Relaxed structures from a DFT study of the reaction O-H* + In(acac)3 → O-In(acac)2* + Hacac (first ligand exchange) on amorphous InGaZnO4 with 6.9 OH per nm²

They can include metastable forms and reference structures, such as a clean host or a free molecule. Learned potentials proposed many of the starting structures, and made any amorphous part.

A slab (C15Ga12H35In13O61Zn12), relaxed in r2SCAN+rVV10 with the first 49 atoms held:
148
Lattice="10.829 0 0 0.3179 10.7511 0 0 0 32.5" pbc="T T F"
H 6.159 1.301 6.038
H 9.985 6.903 6
O 6.706 1.677 6.732
H 1.831 8.44 6.737
O 10.09 6.826 6.95
O 8.868 9.608 7.05
H 6.772 5.285 7.134
O 2.513 8.651 7.381
H 3.297 10.146 7.561
Zn 3.717 7.121 7.902
Zn 6.086 3.032 8.03
O 6.423 4.947 7.963
O 2.601 5.678 8.016
In 7.698 0.346 8.124
Zn 0.766 6.134 8.088
Ga 9.493 8.29 8.071
O 3.888 10.652 8.162
O 5.386 7.717 8.442
O 4.489 2.702 9.114
O 0.259 7.92 9.051
O 1.716 3.176 9.243
Zn 1.709 9.127 9.236
Ga 4.83 9.322 9.173
O 7.258 2.042 9.269
In 2.622 1.39 9.402
H 9.552 5.044 9.396
O 10.501 5.272 9.447
O 6.345 10.305 9.376
O 8.415 7.617 9.45
In 3.377 4.463 9.578
In 6.727 6.307 9.645
O 9.246 10.389 9.787
O 0.994 0.127 9.881
O 3.435 8.629 10.243
In 5.629 1.426 10.6
O 8.09 4.944 10.619
O 4.987 5.459 10.582
Ga 10.218 0.599 10.681
O 9.913 2.411 10.734
Zn 8.079 2.971 10.749
In 10.23 7.105 10.838
In 7.68 9.351 10.783
In 0.573 3.853 10.89
O 3.678 0.929 11.12
O 2.184 5.177 11.183
Zn 4.381 7.154 11.381
O 6.287 7.765 11.385
O 6.467 2.804 11.964
Zn 2.419 8.977 11.968
O 0.554 8.513 11.884
O 6.581 0.073 11.966
O 1.546 2.362 12.113
O 10.396 5.536 12.205
Zn 5.671 4.572 12.294
Ga 8.677 4.979 12.437
O 9.963 0.342 12.524
O 8.749 8.312 12.483
Ga 2.903 1.186 12.868
O 3.322 7.318 12.912
Ga 7.087 7.532 13.067
Ga 10.271 9.337 13.103
O 8.903 3.309 13.213
O 7.177 5.711 13.212
In 2.326 5.42 13.277
O 3.07 10.102 13.314
In 10.754 2.185 13.436
In 6.588 1.278 13.583
O 4.274 4.59 13.674
O 4.48 1.629 13.87
Zn 4.107 8.63 14.163
O 6.022 8.417 14.257
O 1.626 1.321 14.439
O 0.977 4.06 14.519
Ga 4.749 3.213 14.767
O 1.333 6.583 14.785
O 10.772 9.58 14.854
O 6.624 2.936 15.023
Ga 8.42 3.406 15.029
O 7.825 10.74 14.962
H 1.82 7.327 15.208
Zn 1.851 10.295 15.194
O 9.753 2.139 15.44
O 9.136 5 15.554
Ga 7.01 9.226 15.598
Zn 9.25 0.326 15.74
Ga 0.226 5.375 15.724
O 2.85 8.684 15.684
O 8.269 7.967 15.94
In 1.482 2.551 16.084
O 3.622 3.073 16.252
H 4.607 6.42 16.26
Zn 10.217 8.493 16.401
H 3.193 8.7 16.59
Ga 8.561 6.332 16.758
H 5.518 10.615 16.813
H 3.768 3.739 16.933
O 5.77 9.683 16.897
O 1.386 0.68 17.017
O 10.41 6.696 16.976
O 0.981 4.286 17.174
H 3.244 5.719 17.159
C 4.27 6.081 17.247
O 10.061 10.169 17.4
H 0.567 0.42 17.475
H 4.966 5.292 17.55
H 9.238 2.193 17.794
O 7.459 5.593 17.942
H 0.489 4.328 18
H 9.313 10.28 18.017
C 4.373 7.221 18.225
H 6.885 6.295 18.304
H 2.254 7.499 18.284
O 7.392 0.42 18.47
O 5.551 7.549 18.582
O 4.608 0.726 18.747
C 7.38 1.673 18.722
C 8.716 2.367 18.74
C 3.206 7.863 18.653
H 2.898 2.543 18.91
H 8.608 3.44 18.901
C 4.934 1.919 19.03
C 6.238 2.43 18.999
In 6.125 9.662 19.107
H 6.381 3.483 19.203
H 10.283 7.331 19.175
O 7.938 8.468 19.243
H 4.025 3.873 19.36
H 9.335 1.924 19.527
C 3.801 2.811 19.461
H 1.041 9.112 19.508
C 3.203 8.905 19.605
H 1.977 10.604 19.731
C 1.907 9.548 20.002
C 9.778 7.323 20.144
H 9.24 6.371 20.194
C 8.759 8.422 20.219
O 4.242 9.354 20.167
H 3.602 2.609 20.517
H 10.506 7.372 20.95
O 6.685 10.405 21.043
H 1.788 9.495 21.086
C 8.76 9.271 21.333
C 7.767 10.202 21.673
H 9.576 9.151 22.032
H 7.628 1.34 22.616
C 7.626 0.288 22.909
H 8.543 0.059 23.448
H 6.766 0.145 23.565

A slab (C15Ga12H35In13O61Zn12), relaxed in r2SCAN+rVV10 with the first 49 atoms held:
148
Lattice="10.829 0 0 0.3179 10.7511 0 0 0 32.5" pbc="T T F"
H 6.159 1.301 6.038
H 9.985 6.903 6
O 6.706 1.677 6.732
H 1.831 8.44 6.737
O 10.09 6.826 6.95
O 8.868 9.608 7.05
H 6.772 5.285 7.134
O 2.513 8.651 7.381
H 3.297 10.146 7.561
Zn 3.717 7.121 7.902
Zn 6.086 3.032 8.03
O 6.423 4.947 7.963
O 2.601 5.678 8.016
In 7.698 0.346 8.124
Zn 0.766 6.134 8.088
Ga 9.493 8.29 8.071
O 3.888 10.652 8.162
O 5.386 7.717 8.442
O 4.489 2.702 9.114
O 0.259 7.92 9.051
O 1.716 3.176 9.243
Zn 1.709 9.127 9.236
Ga 4.83 9.322 9.173
O 7.258 2.042 9.269
In 2.622 1.39 9.402
H 9.552 5.044 9.396
O 10.501 5.272 9.447
O 6.345 10.305 9.376
O 8.415 7.617 9.45
In 3.377 4.463 9.578
In 6.727 6.307 9.645
O 9.246 10.389 9.787
O 0.994 0.127 9.881
O 3.435 8.629 10.243
In 5.629 1.426 10.6
O 8.09 4.944 10.619
O 4.987 5.459 10.582
Ga 10.218 0.599 10.681
O 9.913 2.411 10.734
Zn 8.079 2.971 10.749
In 10.23 7.105 10.838
In 7.68 9.351 10.783
In 0.573 3.853 10.89
O 3.678 0.929 11.12
O 2.184 5.177 11.183
Zn 4.381 7.154 11.381
O 6.287 7.765 11.385
O 6.467 2.804 11.964
Zn 2.419 8.977 11.968
O 0.554 8.513 11.885
O 6.581 0.073 11.967
O 1.547 2.362 12.113
O 10.396 5.535 12.205
Zn 5.671 4.572 12.294
Ga 8.677 4.979 12.437
O 9.964 0.343 12.524
O 8.749 8.313 12.484
Ga 2.904 1.185 12.868
O 3.323 7.318 12.912
Ga 7.087 7.532 13.067
Ga 10.271 9.338 13.104
O 8.903 3.308 13.213
O 7.177 5.711 13.213
In 2.328 5.418 13.276
O 3.07 10.102 13.314
In 10.755 2.186 13.436
In 6.59 1.278 13.583
O 4.275 4.59 13.675
O 4.481 1.627 13.87
Zn 4.109 8.63 14.163
O 6.023 8.417 14.259
O 1.626 1.321 14.438
O 0.977 4.059 14.518
Ga 4.749 3.211 14.766
O 1.335 6.583 14.783
O 10.772 9.581 14.854
O 6.625 2.935 15.025
Ga 8.421 3.406 15.031
O 7.827 10.741 14.964
H 1.822 7.328 15.203
Zn 1.851 10.294 15.193
O 9.756 2.14 15.442
O 9.138 5 15.553
Ga 7.012 9.227 15.6
Zn 9.251 0.328 15.743
Ga 0.228 5.376 15.722
O 2.85 8.683 15.681
O 8.269 7.967 15.94
In 1.48 2.549 16.084
H 4.694 6.43 16.229
O 3.622 3.07 16.252
Zn 10.218 8.494 16.401
H 3.191 8.695 16.588
Ga 8.565 6.332 16.757
H 5.525 10.624 16.813
H 3.764 3.74 16.929
O 5.774 9.692 16.9
O 1.388 0.678 17.015
O 10.413 6.696 16.975
H 3.28 5.745 17.062
O 0.986 4.288 17.171
C 4.308 6.087 17.197
O 10.059 10.168 17.403
H 0.574 0.418 17.482
H 4.976 5.279 17.515
H 9.239 2.168 17.812
O 7.467 5.591 17.945
H 0.504 4.338 18.002
H 9.313 10.271 18.022
C 4.394 7.21 18.195
H 6.884 6.292 18.296
H 2.273 7.465 18.252
O 7.389 0.419 18.495
O 5.569 7.543 18.563
C 3.221 7.832 18.629
C 7.371 1.675 18.734
C 8.702 2.378 18.742
O 4.6 0.714 18.784
H 2.887 2.531 18.907
H 8.586 3.455 18.86
C 4.924 1.913 19.046
C 6.225 2.429 19.006
In 6.127 9.656 19.115
H 6.364 3.485 19.195
H 10.276 7.308 19.192
O 7.951 8.473 19.231
H 4.009 3.871 19.34
C 3.787 2.809 19.457
H 1.047 9.079 19.456
H 9.311 1.971 19.557
C 3.204 8.859 19.598
H 1.971 10.545 19.858
C 1.896 9.467 20.014
H 9.188 6.295 20.105
C 9.733 7.244 20.138
C 8.721 8.345 20.241
O 4.237 9.315 20.163
H 3.582 2.625 20.516
H 10.43 7.235 20.973
H 1.743 9.302 21.083
O 6.672 10.354 21.072
C 8.676 9.113 21.412
C 7.698 10.058 21.755
H 9.445 8.92 22.147
H 7.515 1.116 22.857
C 7.503 0.043 23.06
H 8.713 10.519 23.618
H 6.934 10.597 23.664

A slab (C15Ga12H35In13O61Zn12), relaxed in r2SCAN+rVV10 with the first 49 atoms held:
148
Lattice="10.829 0 0 0.3179 10.7511 0 0 0 32.5" pbc="T T F"
H 6.159 1.301 6.038
H 9.985 6.903 6
O 6.706 1.677 6.732
H 1.831 8.44 6.737
O 10.09 6.826 6.95
O 8.868 9.608 7.05
H 6.772 5.285 7.134
O 2.513 8.651 7.381
H 3.297 10.146 7.561
Zn 3.717 7.121 7.902
Zn 6.086 3.032 8.03
O 6.423 4.947 7.963
O 2.601 5.678 8.016
In 7.698 0.346 8.124
Zn 0.766 6.134 8.088
Ga 9.493 8.29 8.071
O 3.888 10.652 8.162
O 5.386 7.717 8.442
O 4.489 2.702 9.114
O 0.259 7.92 9.051
O 1.716 3.176 9.243
Zn 1.709 9.127 9.236
Ga 4.83 9.322 9.173
O 7.258 2.042 9.269
In 2.622 1.39 9.402
H 9.552 5.044 9.396
O 10.501 5.272 9.447
O 6.345 10.305 9.376
O 8.415 7.617 9.45
In 3.377 4.463 9.578
In 6.727 6.307 9.645
O 9.246 10.389 9.787
O 0.994 0.127 9.881
O 3.435 8.629 10.243
In 5.629 1.426 10.6
O 8.09 4.944 10.619
O 4.987 5.459 10.582
Ga 10.218 0.599 10.681
O 9.913 2.411 10.734
Zn 8.079 2.971 10.749
In 10.23 7.105 10.838
In 7.68 9.351 10.783
In 0.573 3.853 10.89
O 3.678 0.929 11.12
O 2.184 5.177 11.183
Zn 4.381 7.154 11.381
O 6.287 7.765 11.385
O 6.467 2.804 11.964
Zn 2.419 8.977 11.968
O 0.554 8.513 11.885
O 6.581 0.073 11.966
O 1.546 2.362 12.113
O 10.396 5.536 12.206
Zn 5.67 4.572 12.295
Ga 8.677 4.979 12.437
O 9.964 0.342 12.524
O 8.749 8.313 12.484
Ga 2.904 1.186 12.868
O 3.322 7.318 12.912
Ga 7.087 7.531 13.066
Ga 10.27 9.337 13.104
O 8.902 3.308 13.213
O 7.177 5.71 13.213
In 2.327 5.419 13.277
O 3.069 10.102 13.315
In 10.754 2.185 13.436
In 6.589 1.28 13.582
O 4.274 4.59 13.676
O 4.48 1.628 13.87
Zn 4.107 8.629 14.164
O 6.021 8.415 14.258
O 1.627 1.321 14.439
O 0.977 4.06 14.518
Ga 4.748 3.211 14.768
O 1.337 6.583 14.786
O 10.772 9.582 14.855
O 6.624 2.936 15.025
Ga 8.421 3.406 15.03
O 7.825 10.741 14.961
H 1.823 7.328 15.207
Zn 1.851 10.294 15.19
O 9.755 2.139 15.441
O 9.138 5.001 15.551
Ga 7.011 9.227 15.596
Zn 9.247 0.328 15.742
Ga 0.228 5.376 15.723
O 2.851 8.684 15.685
O 8.271 7.969 15.935
In 1.478 2.55 16.084
H 4.687 6.42 16.242
O 3.62 3.067 16.253
Zn 10.22 8.496 16.405
H 3.195 8.7 16.591
Ga 8.563 6.335 16.753
H 5.521 10.619 16.811
H 3.767 3.73 16.936
O 5.773 9.687 16.897
O 1.382 0.68 17.018
O 10.412 6.697 16.975
H 3.274 5.742 17.082
O 0.983 4.288 17.173
C 4.302 6.082 17.212
O 10.058 10.172 17.402
H 0.56 0.419 17.471
H 4.969 5.274 17.533
H 9.229 2.167 17.815
O 7.464 5.594 17.939
H 0.493 4.333 18
H 9.314 10.271 18.024
C 4.394 7.209 18.205
H 6.88 6.294 18.289
H 2.273 7.462 18.279
O 7.378 0.43 18.482
O 5.571 7.543 18.565
C 3.224 7.83 18.649
C 7.349 1.685 18.72
C 8.674 2.4 18.729
O 4.587 0.701 18.772
H 8.546 3.479 18.815
H 2.857 2.5 18.91
C 4.9 1.902 19.039
C 6.197 2.429 18.996
In 6.131 9.657 19.108
H 6.328 3.485 19.189
H 10.263 7.278 19.211
O 7.96 8.482 19.222
H 3.968 3.849 19.35
C 3.756 2.784 19.46
H 9.27 2.023 19.566
C 3.215 8.854 19.621
H 1.045 8.981 19.607
H 1.935 10.514 19.708
C 1.914 9.472 20.039
H 9.144 6.267 20.088
C 9.703 7.207 20.146
C 8.705 8.323 20.247
O 4.253 9.309 20.179
H 3.557 2.59 20.518
H 10.384 7.176 20.994
H 1.844 9.479 21.128
O 6.68 10.362 21.061
C 8.647 9.07 21.429
C 7.684 10.034 21.763
H 9.396 8.851 22.177
H 7.519 1.075 22.892
C 7.478 0 23.079
H 8.669 10.447 23.653
H 6.891 10.566 23.661

A slab (C15Ga12H35In13O61Zn12), relaxed in r2SCAN+rVV10 with the first 49 atoms held:
148
Lattice="10.829 0 0 0.3179 10.7511 0 0 0 32.5" pbc="T T F"
H 6.159 1.301 6.038
H 9.985 6.903 6
O 6.706 1.677 6.732
H 1.832 8.44 6.737
O 10.09 6.826 6.95
O 8.868 9.608 7.05
H 6.772 5.285 7.134
O 2.513 8.651 7.381
H 3.297 10.146 7.561
Zn 3.717 7.121 7.902
Zn 6.086 3.032 8.03
O 6.423 4.947 7.963
O 2.601 5.678 8.016
In 7.698 0.346 8.124
Zn 0.766 6.134 8.088
Ga 9.493 8.29 8.071
O 3.888 10.652 8.162
O 5.386 7.717 8.442
O 4.489 2.702 9.114
O 0.259 7.92 9.051
O 1.716 3.176 9.243
Zn 1.709 9.127 9.236
Ga 4.83 9.322 9.173
O 7.258 2.042 9.269
In 2.622 1.39 9.402
H 9.552 5.044 9.396
O 10.501 5.272 9.447
O 6.345 10.305 9.376
O 8.415 7.617 9.45
In 3.377 4.463 9.578
In 6.727 6.307 9.645
O 9.246 10.39 9.787
O 0.994 0.127 9.881
O 3.435 8.628 10.243
In 5.629 1.426 10.6
O 8.09 4.944 10.619
O 4.987 5.459 10.582
Ga 10.218 0.599 10.681
O 9.913 2.411 10.734
Zn 8.079 2.971 10.749
In 10.23 7.105 10.838
In 7.68 9.351 10.783
In 0.573 3.853 10.89
O 3.678 0.929 11.12
O 2.184 5.177 11.183
Zn 4.381 7.154 11.381
O 6.286 7.765 11.385
O 6.467 2.804 11.964
Zn 2.419 8.978 11.968
O 0.556 8.508 11.892
O 6.593 0.078 11.967
O 1.545 2.36 12.112
O 10.396 5.542 12.208
Zn 5.666 4.565 12.294
Ga 8.677 4.98 12.44
O 9.977 0.351 12.53
O 8.753 8.315 12.487
Ga 2.905 1.193 12.869
O 3.323 7.317 12.916
Ga 7.089 7.533 13.061
Ga 10.27 9.349 13.094
O 8.902 3.305 13.202
O 7.172 5.713 13.212
In 2.323 5.409 13.278
O 3.049 10.106 13.318
In 10.771 2.206 13.461
In 6.593 1.28 13.588
O 4.256 4.55 13.65
O 4.487 1.612 13.87
Zn 4.118 8.64 14.149
O 6.037 8.439 14.238
O 1.652 1.34 14.453
O 0.971 4.059 14.507
Ga 4.731 3.194 14.777
O 1.435 6.541 14.882
O 10.772 9.588 14.853
O 6.621 2.949 15.026
Ga 8.423 3.411 15.02
O 7.819 10.745 14.986
Zn 1.863 10.288 15.167
H 1.903 7.287 15.31
O 9.737 2.142 15.439
O 9.145 5.026 15.486
Ga 6.972 9.246 15.625
Zn 9.248 0.342 15.737
O 2.939 8.728 15.741
Ga 0.253 5.347 15.765
H 3.955 6.018 15.867
O 8.225 7.976 16.038
In 1.543 2.558 16.112
H 5.588 5.409 16.176
O 3.65 3.073 16.286
H 5.275 7.143 16.253
Zn 10.226 8.473 16.346
C 4.853 6.167 16.469
H 3.452 8.89 16.543
Ga 8.593 6.307 16.727
O 5.741 9.605 16.923
O 1.317 0.644 16.962
H 3.781 3.764 16.979
O 10.419 6.705 16.97
H 5.594 10.555 16.995
O 0.794 4.17 17.178
O 9.967 10.138 17.411
H 0.539 0.436 17.5
C 4.536 5.994 17.918
O 7.63 5.432 17.954
H 1.038 4.456 18.082
H 9.259 10.067 18.057
O 3.901 4.92 18.216
H 6.983 5.958 18.439
H 5.477 7.823 18.393
H 2.972 10.682 18.392
C 4.973 6.966 18.824
H 7.85 3.281 18.869
H 4.411 9.838 19.042
H 5.932 0.458 19.139
H 7.973 1.526 19.197
C 3.674 10.614 19.229
C 3.974 1.207 19.435
C 5.369 1.341 19.41
H 10.409 6.303 19.42
H 9.69 4.725 19.539
O 3.139 2.16 19.616
C 7.596 2.478 19.568
C 6.108 2.485 19.742
O 1.524 4.656 19.805
C 10.189 5.499 20.127
H 3.084 10.366 20.116
O 5.629 3.573 20.209
In 3.577 4.143 20.217
C 4.809 6.956 20.22
H 5.991 8.763 20.423
H 8.078 2.72 20.518
C 0.637 4.96 20.681
H 9.505 5.841 20.901
O 4.18 6.081 20.892
C 5.425 8.06 21.03
H 4.639 8.597 21.565
H 6.076 7.614 21.784
C 0.786 4.803 22.062
O 2.951 3.801 22.218
C 1.875 4.237 22.741
H 10.779 5.118 22.671
C 1.805 4.095 24.234
H 1.958 3.048 24.499
H 0.861 4.443 24.647
H 2.629 4.657 24.677

A slab (C10Ga12H27In13O59Zn12), relaxed in r2SCAN+rVV10 with the first 49 atoms held:
133
Lattice="10.829 0 0 0.3179 10.7511 0 0 0 32.5" pbc="T T F"
H 6.159 1.301 6.038
H 9.985 6.903 6
O 6.706 1.677 6.732
H 1.831 8.44 6.737
O 10.09 6.826 6.95
O 8.868 9.608 7.05
H 6.772 5.285 7.134
O 2.513 8.651 7.381
H 3.297 10.146 7.561
Zn 3.717 7.121 7.902
Zn 6.086 3.032 8.03
O 6.423 4.947 7.963
O 2.601 5.678 8.016
In 7.698 0.346 8.124
Zn 0.766 6.134 8.088
Ga 9.493 8.29 8.071
O 3.888 10.652 8.162
O 5.386 7.717 8.442
O 4.489 2.702 9.114
O 0.259 7.92 9.051
O 1.716 3.176 9.243
Zn 1.709 9.127 9.236
Ga 4.83 9.322 9.173
O 7.258 2.042 9.269
In 2.622 1.39 9.402
H 9.552 5.044 9.396
O 10.501 5.272 9.447
O 6.345 10.305 9.376
O 8.415 7.617 9.45
In 3.377 4.463 9.578
In 6.727 6.307 9.645
O 9.246 10.389 9.787
O 0.994 0.127 9.881
O 3.435 8.629 10.243
In 5.629 1.426 10.6
O 8.09 4.944 10.619
O 4.987 5.459 10.582
Ga 10.218 0.599 10.681
O 9.913 2.411 10.734
Zn 8.079 2.971 10.749
In 10.23 7.105 10.838
In 7.68 9.351 10.783
In 0.573 3.853 10.89
O 3.678 0.929 11.12
O 2.184 5.177 11.183
Zn 4.381 7.154 11.381
O 6.287 7.765 11.385
O 6.467 2.804 11.964
Zn 2.419 8.977 11.968
O 0.557 8.514 11.886
O 6.57 0.07 11.977
O 1.528 2.29 12.07
O 10.386 5.543 12.199
Zn 5.67 4.568 12.292
Ga 8.669 4.987 12.433
O 9.954 0.338 12.525
O 8.751 8.313 12.488
Ga 2.894 1.189 12.866
O 3.327 7.33 12.919
Ga 7.087 7.534 13.064
Ga 10.272 9.337 13.102
O 8.892 3.314 13.198
O 7.164 5.713 13.203
In 2.327 5.437 13.253
O 3.07 10.105 13.325
In 10.754 2.184 13.428
In 6.55 1.271 13.602
O 4.272 4.616 13.663
O 4.451 1.654 13.9
Zn 4.127 8.63 14.177
O 0.974 4.028 14.321
O 6.048 8.405 14.28
O 1.614 1.334 14.469
O 1.197 6.591 14.706
Ga 4.706 3.249 14.789
O 10.782 9.593 14.859
O 6.595 2.952 15.038
Ga 8.394 3.408 15.003
O 7.821 10.733 14.978
H 1.731 7.236 15.216
Zn 1.889 10.293 15.185
O 9.717 2.149 15.426
O 9.082 5.071 15.446
Ga 0.177 5.229 15.544
Ga 7.019 9.214 15.646
Zn 9.251 0.335 15.721
O 2.852 8.659 15.694
H 4.9 6.243 15.85
O 8.328 7.959 16.002
In 1.495 2.555 16.123
O 3.578 3.275 16.279
Zn 10.293 8.473 16.372
H 3.268 8.72 16.566
H 3.468 4.169 16.675
Ga 8.633 6.32 16.773
C 5.113 6.339 16.92
O 1.464 0.651 17.045
O 0.638 4.168 17.028
O 10.506 6.671 17.027
O 5.844 9.594 16.977
H 5.705 10.544 17.04
H 5.833 7.133 17.095
H 5.556 5.402 17.272
O 2.897 5.759 17.416
O 10.055 10.155 17.397
H 0.641 0.423 17.506
C 3.842 6.584 17.666
H 9.403 10.107 18.101
O 7.756 5.696 18.194
In 0.981 5.631 18.475
C 3.752 7.673 18.541
H 4.629 8.301 18.604
H 8.441 5.5 18.856
O 1.493 7.492 19.327
C 2.622 8.088 19.258
H 2.261 10.166 19.325
H 8.077 3.312 19.422
H 3.056 1.802 19.687
O 10.118 5.007 19.667
O 2.091 4.361 19.809
C 2.687 9.399 19.982
C 10.024 3.804 20.112
C 1.629 3.258 20.24
H 3.711 9.689 20.21
C 0.265 2.947 20.371
C 8.626 3.329 20.368
C 2.655 2.229 20.611
H 10.851 1.962 20.746
H 8.598 2.343 20.824
H 2.087 9.355 20.89
H 8.112 4.047 21.011
H 3.482 2.713 21.131
H 2.244 1.424 21.216

A slab (C10Ga12H27In13O59Zn12), relaxed in r2SCAN+rVV10 with the first 49 atoms held:
133
Lattice="10.829 0 0 0.3179 10.7511 0 0 0 32.5" pbc="T T F"
H 6.159 1.301 6.038
H 9.985 6.903 6
O 6.706 1.677 6.732
H 1.831 8.44 6.737
O 10.09 6.826 6.95
O 8.868 9.608 7.05
H 6.772 5.285 7.134
O 2.513 8.651 7.381
H 3.297 10.146 7.561
Zn 3.717 7.121 7.902
Zn 6.086 3.032 8.03
O 6.423 4.947 7.963
O 2.601 5.678 8.016
In 7.698 0.346 8.124
Zn 0.766 6.134 8.088
Ga 9.493 8.29 8.071
O 3.888 10.652 8.162
O 5.386 7.717 8.442
O 4.489 2.702 9.114
O 0.259 7.92 9.051
O 1.716 3.176 9.243
Zn 1.709 9.127 9.236
Ga 4.83 9.322 9.173
O 7.258 2.042 9.269
In 2.622 1.39 9.402
H 9.552 5.044 9.396
O 10.501 5.272 9.447
O 6.345 10.305 9.376
O 8.415 7.617 9.45
In 3.377 4.463 9.578
In 6.727 6.307 9.645
O 9.246 10.389 9.787
O 0.994 0.127 9.881
O 3.435 8.629 10.243
In 5.629 1.426 10.6
O 8.09 4.944 10.619
O 4.987 5.459 10.582
Ga 10.218 0.599 10.681
O 9.913 2.411 10.734
Zn 8.079 2.971 10.749
In 10.23 7.105 10.838
In 7.68 9.351 10.783
In 0.573 3.853 10.89
O 3.678 0.929 11.12
O 2.184 5.177 11.183
Zn 4.381 7.154 11.381
O 6.287 7.765 11.385
O 6.467 2.804 11.964
Zn 2.419 8.977 11.968
O 0.557 8.513 11.887
O 6.57 0.069 11.978
O 1.527 2.291 12.071
O 10.387 5.543 12.198
Zn 5.67 4.568 12.291
Ga 8.67 4.987 12.432
O 9.954 0.337 12.525
O 8.751 8.312 12.489
Ga 2.893 1.19 12.866
O 3.327 7.33 12.919
Ga 7.086 7.534 13.064
Ga 10.273 9.336 13.103
O 8.892 3.314 13.196
O 7.164 5.713 13.202
In 2.326 5.438 13.253
O 3.07 10.106 13.325
In 10.753 2.183 13.428
In 6.549 1.272 13.602
O 4.272 4.618 13.662
O 4.45 1.656 13.9
Zn 4.126 8.632 14.177
O 0.976 4.029 14.326
O 6.047 8.403 14.281
O 1.613 1.335 14.469
O 1.193 6.593 14.703
Ga 4.707 3.251 14.788
O 10.78 9.593 14.861
O 6.595 2.953 15.036
Ga 8.393 3.41 15
O 7.818 10.733 14.979
H 1.726 7.24 15.212
Zn 1.889 10.296 15.189
O 9.715 2.151 15.424
O 9.082 5.075 15.436
Ga 0.176 5.232 15.545
Ga 7.014 9.215 15.646
Zn 9.249 0.337 15.716
O 2.849 8.659 15.693
H 4.895 6.243 15.857
O 8.322 7.961 16.01
In 1.497 2.561 16.121
O 3.579 3.278 16.279
Zn 10.286 8.476 16.377
H 3.265 8.719 16.565
H 3.471 4.17 16.678
Ga 8.628 6.317 16.769
C 5.108 6.347 16.927
O 1.466 0.658 17.046
O 0.633 4.17 17.031
O 10.5 6.672 17.027
O 5.829 9.601 16.967
H 5.701 10.552 17.035
H 5.825 7.144 17.096
H 5.555 5.414 17.284
O 2.895 5.759 17.426
O 10.068 10.166 17.393
H 0.638 0.429 17.498
C 3.837 6.589 17.672
H 9.436 10.143 18.116
O 7.753 5.665 18.181
In 0.975 5.633 18.478
C 3.743 7.684 18.539
H 4.616 8.319 18.595
H 8.438 5.49 18.849
C 2.609 8.102 19.25
O 1.484 7.499 19.324
H 2.279 10.187 19.269
H 8.051 3.351 19.554
O 10.112 5.048 19.687
H 3.037 1.822 19.78
O 2.08 4.361 19.815
C 2.666 9.424 19.954
C 10.008 3.87 20.192
H 3.686 9.702 20.216
C 1.606 3.287 20.301
C 0.24 3.008 20.473
C 8.607 3.431 20.493
C 2.621 2.256 20.694
H 2.032 9.404 20.84
H 10.816 2.046 20.898
H 8.573 2.479 21.018
H 8.105 4.198 21.086
H 3.442 2.74 21.224
H 2.199 1.457 21.3
